Relaxed point defects in Sc3InN (Pm-3m)

Each is one defect in a periodic cell, named by the atoms that it adds and removes. Nearby atoms may have rearranged, and its site needn't be the most stable one. Unless it was free, the lattice is the bulk crystal's, which may come from another functional.

One Sc vacancy (In10N10Sc29), relaxed in r2SCAN:
49
Lattice="8.9094 -4.4547 0 4.4547 8.9094 0 0 4.4547 8.9094" pbc="T T T"
Sc 6.761 -2.225 0.047
In 4.452 -0.005 0.007
Sc 6.714 2.214 0.001
In 4.451 4.438 0.005
Sc 6.663 6.695 0
Sc 2.138 2.223 0.053
Sc 6.791 -0.046 2.225
N 2.363 2.225 2.23
Sc 4.495 2.192 2.224
N 6.712 2.215 2.228
N 11.137 2.227 2.227
Sc 8.934 2.274 2.232
Sc 2.144 4.405 2.229
Sc 6.682 4.455 2.227
Sc 11.22 4.504 2.226
Sc 4.43 6.635 2.222
N 6.652 6.694 2.227
Sc 8.869 6.717 2.231
N 11.001 6.684 2.225
Sc 6.573 8.956 2.23
In 4.457 0.005 4.448
Sc 2.148 2.225 4.408
In 8.913 4.471 4.45
Sc 11.226 6.686 4.401
In 8.917 0.024 4.477
Sc 6.701 2.214 4.455
In 4.45 4.442 4.461
Sc 2.231 6.68 4.457
Sc 6.65 6.695 4.453
In 4.445 8.876 4.484
Sc 8.924 6.7 6.636
Sc 6.701 0.004 6.68
Sc 4.455 2.227 6.682
N 6.685 2.236 6.698
Sc 8.912 2.245 6.675
Sc 2.208 4.45 6.684
Sc 6.689 4.456 6.694
Sc 11.137 4.455 6.682
N 2.219 6.679 6.707
Sc 4.44 6.664 6.728
N 6.682 6.682 6.682
N 11.145 6.685 6.657
Sc 6.675 8.908 6.67
Sc 4.452 11.119 6.689
N 6.679 11.129 6.666
In 8.919 4.488 8.88
Sc 11.133 6.684 8.907
In 8.914 8.922 8.903
In 13.357 8.886 8.887

One In vacancy (In9N10Sc30, net moment 3.3 μB), relaxed in r2SCAN:
49
Lattice="8.9094 -4.4547 0 4.4547 8.9094 0 0 4.4547 8.9094" pbc="T T T"
Sc 6.663 -2.214 0
In 4.442 0.001 0
In 8.909 -0.014 0.001
Sc 2.243 2.242 0
Sc 6.682 2.227 0
Sc 11.121 2.212 0
In 8.923 4.454 0
Sc 6.701 6.669 0
N 6.69 -2.235 2.219
Sc 8.909 -2.218 2.229
Sc 2.234 0 2.227
Sc 6.68 0.002 2.228
N 2.22 2.22 2.218
Sc 4.457 2.231 2.229
N 6.682 2.227 2.227
Sc 8.907 2.222 2.229
N 11.144 2.235 2.218
Sc 2.227 4.455 2.234
Sc 6.685 4.453 2.227
Sc 11.129 4.454 2.229
Sc 4.455 6.676 2.225
N 6.674 6.69 2.218
Sc 8.909 6.682 2.235
In 4.454 8.912 4.438
In 4.455 0 4.455
In 8.91 -0.003 4.471
Sc 2.223 2.225 4.454
Sc 6.686 2.227 4.455
In 4.452 4.458 4.454
In 8.912 4.452 4.455
Sc 2.227 6.682 4.455
Sc 6.678 6.683 4.454
Sc 11.141 6.685 4.455
N 2.219 2.235 6.691
Sc 4.455 2.227 6.674
N 6.69 2.22 6.691
Sc 8.909 2.233 6.684
Sc 2.235 4.455 6.68
Sc 6.679 4.457 6.682
Sc 11.138 4.455 6.675
N 2.22 6.674 6.691
Sc 4.457 6.687 6.681
N 6.682 6.682 6.682
Sc 8.907 6.679 6.681
N 11.144 6.69 6.691
Sc 6.684 8.907 6.681
Sc 11.13 8.909 6.682
Sc 4.455 11.128 6.681
In 4.455 8.923 8.908
